Relaxed structures: P42/mnm ZnSb2O6(101) on Cmc21 Si2N2O(110)

1 cell of ZnSb2O6(101) on 2 of Si2N2O(110), with [010] along [001]; the film is strained by +3.9% and +0.3% in the plane and −2.1% along its normal. The learned potential PET-MAD placed the film on the substrate, for up to three pairs of terminations. DFT then relaxed up to 6 Å on each side of the interface, with the rest of the substrate held and the rest of the film rigid, and the same atoms of each slab alone.

The interface (32 N, 76 O, 20 Sb, 32 Si and 10 Zn atoms), relaxed in r2SCAN+rVV10:
170
Lattice="4.8488 0 0 0 10.4348 0 0 0 51.84" pbc="T T F"
N 0.728 2.259 6.505
N 0.728 7.476 6.505
Si 2.231 2.621 6.921
Si 2.231 7.838 6.921
O 2.815 4.103 7.031
O 2.815 9.321 7.031
N 3.181 1.462 7.663
N 3.181 6.679 7.663
Si 0.028 1.683 7.905
Si 0.028 6.901 7.905
Si 2.426 0.007 8.184
Si 2.426 5.224 8.184
N 0.745 0.19 8.472
N 0.745 5.407 8.472
O 0.22 2.77 9.139
O 0.22 7.987 9.139
Si 4.846 4.314 9.589
N 3.168 4.71 9.648
Si 4.846 9.531 9.589
N 3.168 9.927 9.648
N 0.747 4.506 11.128
N 0.747 9.723 11.128
Si 2.42 4.879 11.192
Si 2.42 10.097 11.192
O 2.679 1.174 11.722
O 2.679 6.391 11.722
N 3.174 3.775 12.283
N 3.174 8.992 12.283
Si 4.848 4.005 12.599
Si 4.848 9.223 12.599
Si 2.423 2.328 12.837
Si 2.423 7.545 12.837
N 0.749 2.558 13.153
N 0.749 7.776 13.153
O 0.255 5.16 13.713
O 0.255 10.377 13.713
Si 4.848 1.455 14.248
Si 4.848 6.672 14.248
N 3.174 1.84 14.313
N 3.174 7.058 14.313
N 0.749 1.605 15.79
N 0.749 6.823 15.79
Si 2.423 1.991 15.855
Si 2.423 7.208 15.855
O 2.679 3.503 16.391
O 2.679 8.721 16.391
N 3.174 0.887 16.951
N 3.174 6.105 16.951
Si 4.848 1.118 17.267
Si 4.848 6.335 17.267
Si 2.423 4.658 17.505
Si 2.423 9.875 17.505
N 0.749 4.888 17.821
N 0.749 10.106 17.821
O 0.255 2.272 18.381
O 0.255 7.489 18.381
Si 0.009 3.768 18.925
Si 4.832 9.018 18.897
N 3.177 4.091 18.97
N 3.164 9.448 18.994
N 0.711 9.284 20.434
N 0.774 3.822 20.482
Si 2.448 4.24 20.523
Si 2.402 9.581 20.541
O 2.648 5.799 20.86
O 2.745 0.561 21.305
N 3.111 8.381 21.517
N 3.222 3.183 21.707
Si 4.775 8.583 21.786
Si 0.06 3.408 21.994
Si 2.378 6.889 22.058
N 0.673 7.127 22.177
Si 2.519 1.763 22.388
N 0.829 1.96 22.64
O 0.372 4.577 23.073
O 0.137 9.654 23.072
Si 4.675 6.099 23.281
N 3.077 6.378 23.461
Si 0.09 0.804 23.634
N 3.334 1.323 23.926
O 0.523 6.768 24.663
O 0.915 0.407 25.006
Zn 0.278 8.867 24.982
O 3.406 9.546 25.849
Sb 2.615 1.07 25.873
O 4.311 4.505 26.028
O 1.738 2.77 26.159
Sb 0.248 6.238 26.449
O 1.073 8.062 26.612
O 4.162 1.643 27.054
O 3.483 6.94 27.23
Sb 0.295 3.344 27.359
Sb 2.675 8.764 27.535
O 1.874 0.126 27.552
O 1.261 5.186 27.689
O 3.672 3.956 28.649
O 4.241 9.238 28.664
Zn 0.292 0.675 28.77
O 1.197 2.514 28.923
Zn 2.731 5.893 28.899
O 1.852 7.793 29.061
O 3.588 1.282 30.019
O 4.31 6.522 30.012
Sb 2.718 3.094 30.138
Sb 0.31 8.341 30.196
O 1.777 4.845 30.344
O 1.248 10.064 30.348
O 4.204 3.767 31.352
O 3.674 8.987 31.354
Sb 2.726 0.296 31.535
Sb 0.301 5.511 31.535
O 1.847 2.101 31.653
O 1.181 7.316 31.653
O 4.203 0.892 32.762
O 3.673 6.109 32.76
Zn 0.301 2.747 32.892
Zn 2.728 7.966 32.891
O 1.25 4.6 33.02
O 1.78 9.822 33.024
O 3.605 3.397 34.131
O 4.272 8.616 34.131
Sb 2.725 5.203 34.249
Sb 0.303 10.42 34.251
O 1.248 1.729 34.432
O 1.777 6.945 34.428
O 3.674 0.652 35.438
O 4.204 5.867 35.436
Sb 2.726 2.396 35.62
Sb 0.301 7.611 35.619
O 1.847 4.201 35.737
O 1.181 9.416 35.737
O 4.203 2.992 36.846
O 3.673 8.209 36.844
Zn 0.301 4.847 36.976
Zn 2.728 10.066 36.975
O 1.78 1.487 37.108
O 1.25 6.7 37.105
O 4.272 0.281 38.215
O 3.605 5.497 38.215
Sb 0.303 2.085 38.335
Sb 2.725 7.303 38.333
O 1.248 3.829 38.516
O 1.777 9.045 38.512
O 3.674 2.752 39.522
O 4.204 7.967 39.52
Sb 2.726 4.496 39.704
Sb 0.301 9.711 39.703
O 1.166 1.08 39.849
O 1.85 6.306 39.827
O 4.245 5.075 40.864
Zn 2.719 1.661 41.028
O 3.634 10.262 40.979
Zn 0.277 6.97 41.059
O 1.821 3.55 41.167
O 1.239 8.828 41.233
O 4.234 2.392 42.189
Sb 0.346 4.152 42.335
O 3.659 7.556 42.383
O 1.292 5.887 42.491
Sb 2.713 9.363 42.55
O 1.756 0.688 42.819
O 3.85 4.89 43.539
Sb 0.094 1.393 43.721
O 4.184 10.047 43.689
O 1.222 3.133 43.81
Sb 2.638 6.499 43.755
O 1.892 8.305 44.022
Zn 2.877 3.709 44.871
O 3.85 2.076 45.121
O 2.205 5.536 45.322

The strained slab of P42/mnm ZnSb2O6(101) alone (60 O, 20 Sb and 10 Zn atoms), relaxed in r2SCAN+rVV10:
90
Lattice="4.8488 0 0 0 10.4348 0 0 0 34.56" pbc="T T F"
O 4.669 7.258 6.897
O 1.452 0.291 7.105
Zn 0.478 9.091 7.361
O 4.343 4.511 8.193
O 3.667 9.675 8.42
Sb 2.538 0.97 8.5
O 1.772 2.741 8.539
Sb 0.235 6.313 8.47
O 1.434 7.927 8.711
O 4.195 1.69 9.38
Sb 0.306 3.448 9.651
O 3.735 6.926 9.718
O 1.253 5.253 9.831
Sb 2.791 8.657 9.898
O 1.831 10.421 10.035
O 3.679 3.979 10.964
O 4.265 9.246 11.065
Zn 0.299 0.709 11.183
O 1.215 2.551 11.229
Zn 2.723 5.85 11.159
O 1.844 7.74 11.371
O 3.595 1.296 12.357
O 4.303 6.508 12.393
Sb 2.729 3.103 12.475
Sb 0.336 8.316 12.537
O 1.795 4.839 12.69
O 1.266 10.058 12.694
O 4.222 3.761 13.698
O 3.692 8.981 13.7
Sb 2.744 0.29 13.882
Sb 0.319 5.505 13.881
O 1.865 2.095 13.999
O 1.2 7.31 13.999
O 4.221 0.886 15.108
O 3.691 6.103 15.106
Zn 0.319 2.741 15.238
Zn 2.746 7.96 15.237
O 1.268 4.594 15.367
O 1.798 9.816 15.37
O 3.624 3.391 16.477
O 4.29 8.61 16.477
Sb 2.743 5.197 16.595
Sb 0.321 10.414 16.597
O 1.266 1.723 16.778
O 1.795 6.939 16.774
O 3.692 0.646 17.784
O 4.222 5.861 17.782
Sb 2.744 2.39 17.966
Sb 0.319 7.605 17.965
O 1.865 4.195 18.084
O 1.2 9.41 18.083
O 4.221 2.986 19.192
O 3.691 8.203 19.19
Zn 0.319 4.841 19.322
Zn 2.746 10.06 19.321
O 1.798 1.481 19.455
O 1.268 6.694 19.451
O 4.29 0.275 20.561
O 3.624 5.491 20.561
Sb 0.321 2.079 20.681
Sb 2.743 7.297 20.679
O 1.266 3.823 20.862
O 1.795 9.039 20.858
O 3.692 2.746 21.868
O 4.222 7.961 21.866
Sb 2.744 4.49 22.05
Sb 0.319 9.705 22.049
O 1.184 1.074 22.196
O 1.868 6.3 22.173
O 4.263 5.069 23.21
O 3.652 10.257 23.326
Zn 2.737 1.655 23.374
Zn 0.295 6.964 23.405
O 1.839 3.544 23.513
O 1.257 8.822 23.579
O 4.252 2.386 24.535
Sb 0.364 4.146 24.681
O 3.678 7.55 24.729
O 1.311 5.881 24.837
Sb 2.731 9.357 24.896
O 1.774 0.681 25.165
O 3.868 4.884 25.885
O 4.202 10.041 26.035
Sb 0.112 1.386 26.067
Sb 2.656 6.493 26.101
O 1.24 3.127 26.156
O 1.91 8.299 26.368
Zn 2.895 3.703 27.217
O 3.868 2.07 27.467
O 2.223 5.53 27.668
